Relaxed point defects in InGaAs2 (P-4m2)

Each is one defect in a periodic cell, named by the atoms that it adds and removes. Nearby atoms may have rearranged, and its site needn't be the most stable one. Unless it was free, the lattice is the bulk crystal's, which may come from another functional.

Ge in place of one As atom (As47Ga24GeIn24, charge -1), relaxed in r2SCAN+rVV10:
96
Lattice="0 8.271 11.7955 8.271 -12.4065 0 8.271 12.4065 0" pbc="T T T"
In 8.269 -12.357 0.038
In 8.271 -8.321 0.037
In 4.134 -4.134 0.001
In 8.27 -4.125 0.007
In 12.407 -4.134 0.001
In 4.114 0.015 -0.001
In 8.27 0.01 0.003
In 12.426 0.015 -0.001
In 4.119 4.12 -0.001
In 8.27 8.266 0.003
Ge 8.276 -10.339 1.595
As 8.27 -6.191 1.574
As 4.127 -2.062 1.591
As 8.271 -2.053 1.594
As 12.417 -2.063 1.59
As 4.127 2.066 1.603
As 8.27 2.068 1.595
As 12.415 2.068 1.605
As 4.125 6.199 1.588
As 8.269 6.191 1.59
As 12.414 6.198 1.589
As 8.271 10.326 1.575
Ga 10.344 -2.062 2.95
Ga 2.023 2.065 2.925
Ga 6.197 2.068 2.935
Ga 10.342 2.067 2.935
Ga 14.522 2.067 2.918
Ga 6.196 6.198 2.948
Ga 10.342 6.198 2.947
Ga 6.215 -6.206 2.953
Ga 10.323 -6.208 2.954
Ga 6.198 -2.06 2.951
Ga 6.217 10.344 2.956
Ga 10.325 10.344 2.955
As 6.201 -4.13 4.301
As 10.339 -4.131 4.303
As 2.084 0 4.312
As 6.204 0.008 4.307
As 10.342 0.006 4.307
As 14.46 0.003 4.307
As 2.079 4.132 4.305
As 6.202 4.129 4.303
As 10.34 4.129 4.301
As 14.461 4.133 4.301
As 6.2 8.266 4.301
As 10.342 8.266 4.301
In 8.269 -8.268 5.873
In 8.27 -4.14 5.901
In 4.134 -0.011 5.906
In 8.273 -0.007 5.904
In 12.412 -0.011 5.903
In 4.13 4.146 5.893
In 8.271 4.143 5.895
In 12.412 4.146 5.893
In 4.134 8.273 5.9
In 8.27 8.279 5.895
In 12.407 8.274 5.901
In 8.27 12.402 5.877
As 8.271 -6.216 7.487
As 8.273 -2.074 7.497
As 4.133 2.074 7.476
As 8.274 2.073 7.487
As 12.409 2.073 7.475
As 4.146 6.202 7.487
As 8.27 6.209 7.491
As 12.393 6.203 7.487
As 4.128 10.333 7.498
As 8.272 10.344 7.491
As 12.415 10.333 7.501
As 8.271 14.473 7.474
Ga 6.196 2.066 8.841
Ga 10.348 2.065 8.845
Ga 2.073 6.203 8.841
Ga 14.467 6.201 8.839
Ga 6.201 10.338 8.849
Ga 6.204 14.469 8.84
Ga 10.336 14.471 8.84
Ga 6.207 -2.076 8.87
Ga 10.337 -2.074 8.87
Ga 6.202 6.212 8.855
Ga 10.336 6.213 8.856
Ga 10.34 10.339 8.851
As 6.219 0.013 10.196
As 10.321 0.011 10.201
As 2.066 4.132 10.195
As 6.205 4.136 10.198
As 10.336 4.136 10.199
As 14.475 4.13 10.194
As 14.491 8.248 10.201
As 2.049 8.252 10.202
As 6.199 8.276 10.212
As 10.342 8.276 10.212
As 6.199 12.406 10.204
As 10.345 12.408 10.203
In 8.272 12.399 11.794
In 12.425 12.392 11.794

Ge in place of one As atom (As47Ga24GeIn24, charge +1), relaxed in r2SCAN+rVV10:
96
Lattice="0 8.271 11.7955 8.271 -12.4065 0 8.271 12.4065 0" pbc="T T T"
In 8.27 -4.173 0.01
In 4.131 -4.134 0.013
In 12.402 -4.134 0.01
In 4.122 0.016 0.014
In 8.266 -0.004 0.009
In 12.407 0.012 0.011
In 4.125 4.126 0.009
In 12.407 4.126 0.008
As 8.271 -6.279 1.592
As 4.132 -2.062 1.597
As 8.268 -2.089 1.604
As 12.405 -2.065 1.6
As 4.143 2.073 1.621
As 8.27 2.073 1.605
As 12.394 2.068 1.618
As 4.133 6.199 1.598
As 8.266 6.221 1.584
As 12.404 6.196 1.596
As 8.267 10.407 1.593
Ge 8.27 -10.332 1.665
Ga 2.056 2.082 2.943
Ga 14.48 2.073 2.939
Ga 6.202 6.215 2.945
Ga 10.329 6.21 2.944
Ga 6.198 -6.229 2.953
Ga 10.338 -6.227 2.953
Ga 6.194 -2.072 2.957
Ga 10.338 -2.076 2.955
Ga 6.208 2.074 2.955
Ga 10.329 2.067 2.953
Ga 6.199 10.366 2.952
Ga 10.335 10.37 2.953
As 6.2 -4.15 4.304
As 10.335 -4.148 4.307
As 2.083 0.011 4.327
As 6.203 -0.002 4.311
As 10.335 -0.005 4.311
As 14.454 0.007 4.326
As 2.09 4.139 4.338
As 6.206 4.144 4.309
As 10.329 4.14 4.308
As 14.45 4.132 4.331
As 6.206 8.28 4.301
As 10.323 8.278 4.297
In 8.265 -4.139 5.894
In 4.139 0.003 5.912
In 8.268 -0.002 5.897
In 12.397 0 5.91
In 4.149 4.146 5.916
In 8.267 4.144 5.899
In 12.386 4.138 5.91
In 16.537 4.132 5.89
In 4.138 8.27 5.889
In 8.266 8.277 5.9
In 12.391 8.269 5.882
In 8.268 12.411 5.891
As 8.266 -6.204 7.496
As 8.27 -2.072 7.493
As 4.138 2.069 7.506
As 8.269 2.068 7.497
As 12.399 2.07 7.504
As 4.148 6.212 7.503
As 8.268 6.204 7.504
As 12.387 6.207 7.495
As 4.138 10.334 7.491
As 8.266 10.339 7.5
As 12.394 10.326 7.489
As 8.268 14.476 7.502
Ga 6.184 -2.074 8.83
Ga 10.349 -2.075 8.837
Ga 6.2 2.082 8.847
Ga 10.334 2.079 8.847
Ga 2.067 6.199 8.841
Ga 14.46 6.194 8.835
Ga 6.204 6.209 8.865
Ga 10.329 6.212 8.859
Ga 6.199 10.336 8.854
Ga 10.329 10.34 8.853
Ga 6.2 14.476 8.853
Ga 10.333 14.48 8.856
As 6.189 -0.005 10.189
As 10.344 -0.002 10.192
As 2.068 4.145 10.214
As 6.205 4.132 10.222
As 10.333 4.133 10.218
As 14.467 4.143 10.212
As 2.068 8.269 10.199
As 6.199 8.272 10.222
As 10.334 8.271 10.219
As 14.461 8.264 10.193
As 6.191 12.409 10.207
As 10.342 12.407 10.208
In 8.259 -4.039 11.761
In 8.265 -0.09 11.75
In 8.266 12.412 11.784
In 8.266 16.59 11.792

Ge in place of one As atom (As47Ga24GeIn24, atomic moments summing to 0.6 μB), relaxed in r2SCAN+rVV10:
96
Lattice="0 8.271 11.7955 8.271 -12.4065 0 8.271 12.4065 0" pbc="T T T"
In 8.268 -4.158 0.009
In 4.131 -4.132 0.006
In 12.405 -4.134 0.005
In 4.121 0.014 0.012
In 8.266 -0.003 0.008
In 12.412 0.012 0.009
In 4.125 4.124 0.01
In 8.267 4.141 0.001
In 12.411 4.124 0.007
In 8.268 8.302 0.004
Ge 8.269 -10.336 1.648
As 8.269 -6.247 1.587
As 4.13 -2.063 1.596
As 8.27 -2.08 1.604
As 12.409 -2.064 1.594
As 4.132 2.068 1.61
As 8.267 2.069 1.598
As 12.403 2.068 1.608
As 4.127 6.2 1.593
As 8.266 6.217 1.595
As 12.408 6.199 1.591
As 8.267 10.382 1.59
Ga 2.048 2.075 2.939
Ga 6.2 2.07 2.946
Ga 10.334 2.067 2.943
Ga 14.487 2.069 2.936
Ga 6.202 -6.22 2.956
Ga 10.331 -6.22 2.957
Ga 6.196 -2.063 2.958
Ga 10.342 -2.066 2.957
Ga 6.195 6.203 2.952
Ga 10.337 6.202 2.95
Ga 6.203 10.358 2.959
Ga 10.332 10.359 2.957
As 6.203 -4.141 4.3
As 10.332 -4.14 4.302
As 2.084 0.008 4.323
As 6.202 0.007 4.313
As 10.339 0.006 4.312
As 14.455 0.008 4.323
As 2.083 4.135 4.325
As 6.203 4.133 4.309
As 10.333 4.131 4.307
As 14.453 4.13 4.319
As 6.206 8.274 4.299
As 10.33 8.274 4.296
In 8.266 -8.272 5.885
In 8.267 -4.138 5.9
In 4.135 -0.002 5.912
In 8.271 -0.007 5.904
In 12.405 -0.005 5.911
In 4.138 4.149 5.907
In 8.268 4.143 5.902
In 12.397 4.143 5.905
In 4.136 8.269 5.892
In 8.269 8.278 5.899
In 12.399 8.267 5.892
In 8.269 12.41 5.887
As 8.268 -6.208 7.492
As 8.268 -2.073 7.502
As 4.133 2.076 7.491
As 8.269 2.067 7.493
As 12.404 2.074 7.491
As 4.148 6.209 7.498
As 8.266 6.207 7.497
As 12.386 6.203 7.496
As 4.134 10.331 7.49
As 8.267 10.344 7.492
As 12.399 10.328 7.489
As 8.267 14.476 7.487
Ga 6.189 -2.076 8.849
Ga 6.196 2.071 8.845
Ga 10.339 2.07 8.847
Ga 2.07 6.202 8.842
Ga 14.463 6.198 8.839
Ga 6.202 14.474 8.85
Ga 10.331 14.476 8.849
Ga 10.344 -2.073 8.85
Ga 6.204 6.212 8.865
Ga 10.327 6.211 8.863
Ga 6.2 10.34 8.852
Ga 10.333 10.34 8.852
As 6.201 0.001 10.193
As 10.336 0.002 10.197
As 2.066 4.139 10.203
As 6.203 4.132 10.208
As 10.335 4.132 10.208
As 14.471 4.139 10.204
As 2.063 8.264 10.2
As 6.196 8.279 10.218
As 10.336 8.276 10.217
As 14.472 8.258 10.198
As 6.195 12.408 10.208
As 10.34 12.408 10.207
In 8.265 -4.054 11.779
In 8.268 -0.076 11.776

Zn in place of one Ga atom (As48Ga23In24Zn, charge -1), relaxed in r2SCAN+rVV10:
96
Lattice="0 8.271 11.7955 8.271 -12.4065 0 8.271 12.4065 0" pbc="T T T"
In 8.264 -12.378 0.019
In 8.259 -8.298 0.013
In 4.133 -4.129 0.004
In 8.268 -4.142 0.002
In 12.408 -4.143 0.004
In 4.146 0.027 0.019
In 8.269 0.006 0.001
In 12.41 0.004 -0.001
In 4.149 4.106 0.015
In 8.274 8.278 0.003
As 8.286 -10.337 1.603
As 8.278 -6.204 1.589
As 4.127 -2.069 1.592
As 8.267 -2.067 1.588
As 12.413 -2.067 1.59
As 4.121 2.067 1.605
As 8.274 2.07 1.596
As 12.403 2.068 1.593
As 4.129 6.201 1.587
As 8.266 6.2 1.588
As 12.408 6.199 1.588
As 8.281 10.338 1.59
Ga 6.208 -6.211 2.95
Ga 10.339 -2.06 2.945
Ga 6.183 2.068 2.92
Ga 10.339 2.065 2.943
Ga 14.491 2.07 2.915
Ga 10.336 6.188 2.946
Ga 10.339 -6.212 2.977
Ga 6.195 -2.063 2.952
Zn 2.067 2.066 2.954
Ga 6.194 6.196 2.952
Ga 6.214 10.345 2.953
Ga 10.338 10.342 2.984
As 6.204 -4.138 4.305
As 10.338 -4.122 4.3
As 2.07 0.006 4.28
As 6.205 0.006 4.304
As 10.34 0.003 4.304
As 14.477 0.009 4.301
As 2.067 4.131 4.283
As 6.201 4.127 4.305
As 10.338 4.124 4.303
As 14.475 4.128 4.303
As 10.34 8.248 4.299
As 6.203 8.27 4.306
In 8.274 -4.134 5.904
In 4.107 -0.006 5.879
In 8.266 -0.002 5.896
In 12.415 0.002 5.892
In 8.265 4.129 5.89
In 12.412 4.13 5.89
In 0.03 4.152 5.879
In 4.103 4.154 5.879
In 4.132 8.275 5.904
In 8.275 8.272 5.9
In 12.404 8.272 5.902
In 8.302 12.397 5.878
As 8.264 -6.203 7.495
As 8.272 -2.066 7.496
As 4.131 2.073 7.468
As 8.271 2.066 7.489
As 12.409 2.067 7.489
As 4.142 6.204 7.495
As 8.272 6.196 7.482
As 12.407 6.195 7.483
As 4.139 10.344 7.494
As 8.264 10.34 7.492
As 12.416 10.343 7.493
As 8.275 14.478 7.467
Ga 6.189 2.071 8.835
Ga 10.34 2.058 8.85
Ga 6.208 6.202 8.848
Ga 10.338 6.197 8.843
Ga 10.339 10.334 8.844
Ga 6.217 14.477 8.837
Ga 10.339 14.479 8.833
Ga 6.203 -2.07 8.859
Ga 10.341 -2.067 8.86
Ga 2.066 6.215 8.85
Ga 14.469 6.201 8.851
Ga 6.206 10.337 8.859
As 6.203 0.01 10.192
As 10.34 0 10.214
As 2.069 4.137 10.197
As 6.2 4.133 10.2
As 10.339 4.131 10.201
As 14.476 4.132 10.203
As 2.069 8.271 10.215
As 6.201 8.261 10.203
As 10.339 8.264 10.201
As 14.479 8.262 10.204
As 6.204 12.416 10.196
As 10.341 12.409 10.193
In 8.272 12.404 11.791
In 12.409 12.403 11.79

Zn in place of one Ga atom (As48Ga23In24Zn, atomic moments summing to 0.6 μB), relaxed in r2SCAN+rVV10:
96
Lattice="0 8.271 11.7955 8.271 -12.4065 0 8.271 12.4065 0" pbc="T T T"
In 8.264 -12.374 0.002
In 4.147 0.032 0.008
In 4.149 4.106 0.004
As 8.286 -10.338 1.594
As 8.279 -6.211 1.583
As 4.133 -2.064 1.587
As 8.273 -2.07 1.583
As 12.418 -2.07 1.586
As 4.119 2.07 1.604
As 8.276 2.071 1.589
As 12.406 2.067 1.59
As 4.132 6.197 1.588
As 8.271 6.204 1.582
As 12.415 6.201 1.582
As 8.283 10.343 1.584
Ga 6.212 -6.214 2.944
Ga 6.202 -2.059 2.944
Ga 10.344 -2.06 2.938
Zn 2.064 2.07 2.93
Ga 6.186 2.07 2.909
Ga 10.34 2.067 2.934
Ga 14.492 2.069 2.907
Ga 6.201 6.195 2.944
Ga 10.342 6.192 2.936
Ga 6.218 10.349 2.946
Ga 10.339 -6.213 2.963
Ga 10.343 10.348 2.965
As 6.208 -4.137 4.293
As 10.342 -4.124 4.292
As 2.07 0.008 4.275
As 6.205 0.01 4.298
As 10.342 0.004 4.298
As 14.479 0.012 4.298
As 2.069 4.13 4.278
As 6.202 4.126 4.299
As 10.34 4.127 4.297
As 14.479 4.124 4.3
As 6.207 8.271 4.295
As 10.343 8.255 4.289
In 8.276 -4.137 5.889
In 4.108 -0.008 5.868
In 8.268 -0.002 5.885
In 12.415 -0.001 5.883
In 8.267 4.133 5.881
In 12.412 4.133 5.881
In 0.032 4.151 5.871
In 4.105 4.155 5.87
In 4.137 8.272 5.888
In 8.278 8.275 5.884
In 12.407 8.274 5.885
In 8.303 12.397 5.87
As 8.267 -6.202 7.493
As 8.275 -2.07 7.487
As 4.14 2.072 7.464
As 8.276 2.065 7.483
As 12.41 2.066 7.484
As 4.148 6.207 7.493
As 8.276 6.199 7.478
As 12.408 6.199 7.479
As 4.141 10.341 7.487
As 8.267 10.339 7.489
As 12.417 10.338 7.487
As 8.272 14.477 7.466
Ga 6.205 -2.069 8.846
Ga 10.343 -2.068 8.848
Ga 6.196 2.07 8.827
Ga 10.342 2.056 8.844
Ga 2.071 6.217 8.842
Ga 6.212 6.204 8.844
Ga 10.34 6.2 8.837
Ga 14.47 6.205 8.843
Ga 10.342 10.337 8.837
Ga 6.214 14.476 8.833
Ga 10.342 14.479 8.821
Ga 6.206 10.336 8.85
As 6.206 0.006 10.187
As 10.341 -0.005 10.211
As 2.072 4.138 10.187
As 6.206 4.132 10.193
As 10.342 4.13 10.194
As 14.476 4.134 10.196
As 2.072 8.276 10.212
As 6.203 8.265 10.2
As 10.342 8.266 10.197
As 14.478 8.266 10.199
As 6.204 12.413 10.192
As 10.344 12.412 10.187
In 8.259 -0.031 11.794
In 4.136 4.144 11.786
In 8.271 4.127 11.786
In 12.409 4.127 11.788
In 8.271 8.277 11.787
In 12.411 8.275 11.787
In 8.274 12.406 11.78
In 12.411 12.403 11.781
In 8.276 16.552 11.784

Pd in place of one In atom (As24Ga12In11Pd, charge -1, atomic moments summing to 1.3 μB), relaxed in r2SCAN+rVV10:
48
Lattice="-4.1355 -8.271 -5.8978 4.1355 -8.271 5.8978 -8.271 4.1355 5.8978" pbc="T T T"
Ga -2.108 -10.34 -2.947
Ga -6.166 -6.198 -2.946
Ga -2.105 -6.194 -2.943
As -2.039 -12.427 -1.601
As -6.213 -8.267 -1.581
As -2.065 -8.269 -1.582
As -6.247 -4.132 -1.576
As -2.081 -4.115 -1.586
In -4.101 -12.428 -0.001
In -4.138 -8.279 0.006
In 0.001 -8.273 0.004
Pd -12.393 -4.133 0.005
In -8.391 -4.131 -0.034
In -4.156 -4.122 0.01
In -0.012 -4.034 0.029
As 0.001 -14.632 1.557
As -4.125 -10.354 1.59
As 0.003 -10.368 1.584
As -8.303 -6.19 1.586
As -4.142 -6.204 1.594
As 0.008 -6.177 1.579
As -8.299 -2.072 1.584
As -4.131 -2.054 1.6
As -0.01 -1.901 1.559
Ga -6.214 -10.381 2.938
Ga -6.223 -6.206 2.942
Ga -2.056 -6.207 2.945
Ga -6.22 -2.057 2.939
Ga -2.057 -10.347 2.953
Ga -2.041 -2.061 2.952
As -6.38 -12.417 4.313
As -6.198 -8.292 4.283
As -2.008 -8.273 4.304
As 2.255 -8.274 4.336
As -6.205 -4.133 4.294
As -2.045 -4.142 4.302
As -6.235 0.019 4.29
In -8.248 -8.367 5.921
In -4.112 -8.284 5.871
In 0.125 -8.274 5.869
In -4.127 -4.136 5.884
In -4.163 0.018 5.885
As -4.141 -6.216 7.457
As 0.025 -6.218 7.489
As -4.138 -2.057 7.458
Ga -2.072 -6.178 8.823
Ga -6.19 -2.101 8.849
Ga -6.196 -6.177 8.855

Pd in place of one In atom (As24Ga12In11Pd, charge +1), relaxed in r2SCAN+rVV10:
48
Lattice="-4.1355 -8.271 -5.8978 4.1355 -8.271 5.8978 -8.271 4.1355 5.8978" pbc="T T T"
Ga -2.064 -10.303 -2.919
Ga -6.224 -6.225 -2.905
Ga -2.076 -6.229 -2.912
As -2.04 -12.416 -1.598
As -6.224 -8.27 -1.552
As -6.285 -4.144 -1.572
As -2.125 -4.13 -1.582
As -2.066 -8.271 -1.533
In -4.102 -12.414 0.002
In -4.153 -8.285 0.041
Pd -12.387 -4.133 0.01
In -8.436 -4.134 -0.006
In -4.194 -4.135 0.031
In -0.022 -4.018 -0.01
As -0.018 -14.667 1.592
As -4.114 -10.368 1.614
As 0.017 -10.397 1.601
As -8.302 -6.193 1.591
As -4.127 -6.208 1.61
As 0.044 -6.158 1.589
As -8.322 -2.06 1.568
As -4.151 -2.056 1.596
As -0.019 -1.867 1.594
Ga -6.232 -10.346 2.903
Ga -6.209 -6.198 2.941
Ga -2.028 -6.193 2.939
Ga -6.25 -2.069 2.926
Ga -2.046 -10.36 2.966
Ga -2.096 -2.035 2.976
As -6.434 -12.426 4.266
As -6.172 -8.291 4.27
As -1.946 -8.27 4.282
As 2.307 -8.28 4.3
As -6.212 -4.13 4.282
As -2.021 -4.128 4.285
As -6.256 0.017 4.26
In -4.067 -8.297 5.835
In -4.124 -4.121 5.839
In -8.221 -8.382 5.883
In 0.164 -8.275 5.898
In -8.246 -4.145 5.912
In -4.2 0.045 5.866
As -4.142 -6.217 7.394
As -4.121 -2.043 7.414
As 0.015 -6.206 7.486
Ga -6.15 -6.239 8.812
Ga -2.116 -6.215 8.769
Ga -6.131 -2.052 8.81

Pd in place of one In atom (As24Ga12In11Pd, charge -3), relaxed in r2SCAN+rVV10:
48
Lattice="-4.1355 -8.271 -5.8978 4.1355 -8.271 5.8978 -8.271 4.1355 5.8978" pbc="T T T"
Ga -2.176 -10.379 -2.995
Ga -6.108 -6.17 -3.003
Ga -2.162 -6.149 -2.991
As -2.081 -8.265 -1.655
As -2.049 -12.442 -1.615
As -6.205 -8.27 -1.628
As -6.198 -4.113 -1.596
As -2.044 -4.09 -1.601
In -8.348 -4.126 -0.085
In -4.132 -8.278 -0.04
In -0.042 -8.269 -0.034
In -4.118 -4.103 -0.013
In -0.018 -12.474 0.058
In -0.01 -4.066 0.068
As 0.007 -14.626 1.477
As -0.018 -1.908 1.477
As -4.146 -10.344 1.561
As -0.018 -10.326 1.567
As -8.321 -6.188 1.562
As -4.169 -6.204 1.568
As -0.038 -6.214 1.571
As -8.306 -2.084 1.582
As -4.129 -2.041 1.592
Ga -2.076 -10.329 2.93
Ga -6.253 -6.22 2.927
Ga -2.096 -6.226 2.943
Ga -1.995 -2.092 2.905
Ga -6.22 -2.045 2.928
Ga -6.208 -10.425 2.965
Ga 2.024 -10.243 2.996
Ga 2.019 -6.297 2.99
As -6.242 -8.295 4.282
As -2.092 -8.276 4.317
As -2.079 -4.159 4.304
As -6.212 -4.136 4.288
As -6.229 0.018 4.301
As -6.367 -12.412 4.376
As 2.24 -8.27 4.401
In 0.08 -8.267 5.823
Pd -8.257 -12.402 5.887
In -4.177 -8.267 5.902
In -4.142 -4.153 5.913
In 0.023 -4.173 5.884
In -4.135 -0.009 5.88
As -4.154 -6.21 7.514
As 0.031 -6.232 7.483
As -4.164 -2.073 7.488
Ga -2.037 -6.133 8.866

Pd in place of one In atom (As24Ga12In11Pd, charge -2, atomic moments summing to 0.7 μB), relaxed in r2SCAN+rVV10:
48
Lattice="-4.1355 -8.271 -5.8978 4.1355 -8.271 5.8978 -8.271 4.1355 5.8978" pbc="T T T"
Ga -2.128 -10.346 -2.973
Ga -6.157 -6.199 -2.98
Ga -2.119 -6.186 -2.977
As -2.062 -12.437 -1.626
As -6.221 -8.267 -1.593
As -2.068 -8.264 -1.612
As -6.193 -4.126 -1.608
As -2.065 -4.101 -1.618
In -8.33 -4.131 -0.085
In -0.016 -12.524 0.02
In -4.137 -8.276 -0.018
In -0.015 -8.267 -0.013
In -4.127 -4.111 -0.006
In -0.014 -4.015 0.02
Pd -0.007 -0.002 0.002
As -0.001 -14.669 1.531
As -0.015 -1.874 1.537
As -4.145 -10.35 1.568
As -0.016 -10.368 1.551
As -8.308 -6.181 1.568
As -4.164 -6.2 1.577
As -0.025 -6.169 1.557
As -8.295 -2.085 1.572
As -4.141 -2.042 1.587
Ga -2.073 -10.338 2.927
Ga -6.246 -6.22 2.934
Ga -2.085 -6.212 2.935
Ga -6.224 -2.05 2.934
Ga -2.036 -2.061 2.927
Ga -6.21 -10.42 2.956
Ga 2.031 -10.264 2.966
Ga 2.027 -6.279 2.969
As -6.231 -8.304 4.28
As -2.085 -8.274 4.296
As -6.21 -4.137 4.288
As -2.069 -4.145 4.292
As -6.223 0.026 4.291
As -6.339 -12.415 4.368
As 2.191 -8.273 4.376
In 0.054 -8.269 5.829
In -4.164 -8.268 5.893
In 0.018 -4.162 5.883
In -4.137 -4.145 5.896
In -4.156 -0.004 5.9
As -4.149 -6.205 7.494
As 0.016 -6.226 7.472
As -4.161 -2.076 7.486
Ga -2.046 -6.137 8.85

Pd in place of one In atom (As24Ga12In11Pd, atomic moments summing to 0.6 μB), relaxed in r2SCAN+rVV10:
48
Lattice="-4.1355 -8.271 -5.8978 4.1355 -8.271 5.8978 -8.271 4.1355 5.8978" pbc="T T T"
Pd -4.149 -8.272 -5.867
As -4.143 -6.416 -4.298
Ga -2.06 -10.307 -2.926
Ga -6.21 -6.225 -2.921
Ga -2.063 -6.227 -2.93
As -2.049 -12.422 -1.61
As -6.24 -4.14 -1.588
As -2.102 -4.118 -1.602
As -6.229 -8.268 -1.549
As -2.057 -8.267 -1.543
In -4.105 -12.418 -0.003
In -4.146 -8.283 0.028
In -8.38 -4.138 -0.037
In -4.164 -4.128 0.017
In -0.015 -3.994 -0.016
As -4.131 -10.364 1.601
As 0.002 -10.394 1.576
As -8.289 -6.185 1.59
As -4.142 -6.203 1.599
As 0.013 -6.142 1.573
As -8.289 -2.076 1.574
As -4.141 -2.049 1.59
As 0.002 -1.853 1.599
Ga -6.223 -10.385 2.941
Ga -2.059 -10.352 2.95
Ga -6.217 -6.207 2.949
Ga -2.055 -6.197 2.935
Ga -6.224 -2.063 2.94
Ga -2.079 -2.028 2.963
As -6.381 -12.434 4.328
As -6.186 -8.3 4.283
As -2.002 -8.27 4.285
As 2.236 -8.271 4.323
As -6.199 -4.133 4.294
As -2.032 -4.127 4.283
As -6.23 0.024 4.279
In -8.244 -8.404 5.89
In -4.099 -8.286 5.867
In 0.111 -8.271 5.866
In -8.246 -4.133 5.912
In -4.115 -4.129 5.867
In -4.184 0.02 5.903
As -4.135 -6.21 7.44
As 0.018 -6.213 7.478
As -4.134 -2.063 7.457
Ga -6.186 -6.192 8.825
Ga -2.077 -6.181 8.807
Ga -6.183 -2.084 8.827

Si in place of one As atom (As47Ga24In24Si, charge -1), relaxed in r2SCAN+rVV10:
96
Lattice="0 8.271 11.7955 8.271 -12.4065 0 8.271 12.4065 0" pbc="T T T"
In 4.134 -4.134 0.002
In 8.27 -4.13 0.006
In 12.407 -4.134 0.002
In 8.269 0.009 0.002
In 8.272 4.129 -0.001
In 8.27 8.27 0.002
In 8.269 -12.334 0.054
In 8.271 -8.344 0.054
Si 8.274 -10.34 1.593
As 8.27 -6.199 1.572
As 4.124 -2.062 1.591
As 8.27 -2.057 1.593
As 12.417 -2.061 1.59
As 4.12 2.066 1.604
As 8.27 2.068 1.596
As 12.421 2.067 1.606
As 4.124 6.198 1.588
As 8.27 6.194 1.59
As 12.417 6.198 1.589
As 8.271 10.333 1.572
Ga 6.196 -2.061 2.949
Ga 10.344 -2.063 2.948
Ga 1.997 2.065 2.905
Ga 6.193 2.068 2.936
Ga 10.345 2.067 2.936
Ga 14.544 2.067 2.9
Ga 6.195 6.198 2.947
Ga 10.343 6.199 2.946
Ga 6.217 -6.208 2.954
Ga 10.322 -6.209 2.954
Ga 6.218 10.345 2.956
Ga 10.322 10.345 2.956
As 6.202 -4.131 4.301
As 10.339 -4.132 4.302
As 2.081 0.007 4.305
As 6.202 0.007 4.306
As 10.341 0.005 4.306
As 14.462 0.008 4.302
As 2.076 4.126 4.299
As 6.2 4.13 4.303
As 10.341 4.13 4.302
As 14.465 4.127 4.296
As 6.199 8.266 4.302
As 10.342 8.267 4.302
In 8.269 -8.267 5.872
In 8.27 -4.139 5.9
In 4.13 -0.008 5.901
In 8.272 -0.006 5.902
In 12.414 -0.008 5.899
In 4.125 4.142 5.892
In 8.27 4.142 5.893
In 12.416 4.143 5.891
In 4.134 8.274 5.9
In 8.27 8.279 5.895
In 12.408 8.275 5.901
In 8.269 12.401 5.876
As 8.27 -6.214 7.486
As 8.272 -2.073 7.497
As 4.135 2.072 7.479
As 8.273 2.073 7.486
As 12.406 2.072 7.478
As 4.14 6.201 7.487
As 8.27 6.208 7.49
As 12.399 6.202 7.487
As 4.127 10.336 7.497
As 8.271 10.344 7.491
As 12.415 10.336 7.499
As 8.27 14.473 7.473
Ga 6.2 2.064 8.845
Ga 10.344 2.063 8.848
Ga 2.069 6.206 8.845
Ga 14.47 6.204 8.844
Ga 6.2 10.339 8.85
Ga 6.204 14.469 8.84
Ga 10.336 14.471 8.84
Ga 6.207 -2.074 8.87
Ga 10.336 -2.073 8.87
Ga 6.2 6.211 8.852
Ga 10.337 6.212 8.853
Ga 10.34 10.34 8.85
As 6.225 0.01 10.203
As 10.316 0.009 10.207
As 2.066 4.132 10.196
As 6.205 4.136 10.198
As 10.336 4.137 10.198
As 14.474 4.131 10.195
As 2.043 8.255 10.207
As 6.197 8.274 10.21
As 10.342 8.275 10.211
As 14.497 8.253 10.207
As 6.199 12.407 10.204
As 10.345 12.408 10.204
In 4.113 8.287 11.794
In 12.426 8.287 11.794
In 4.118 12.39 11.794
In 12.426 12.391 11.793
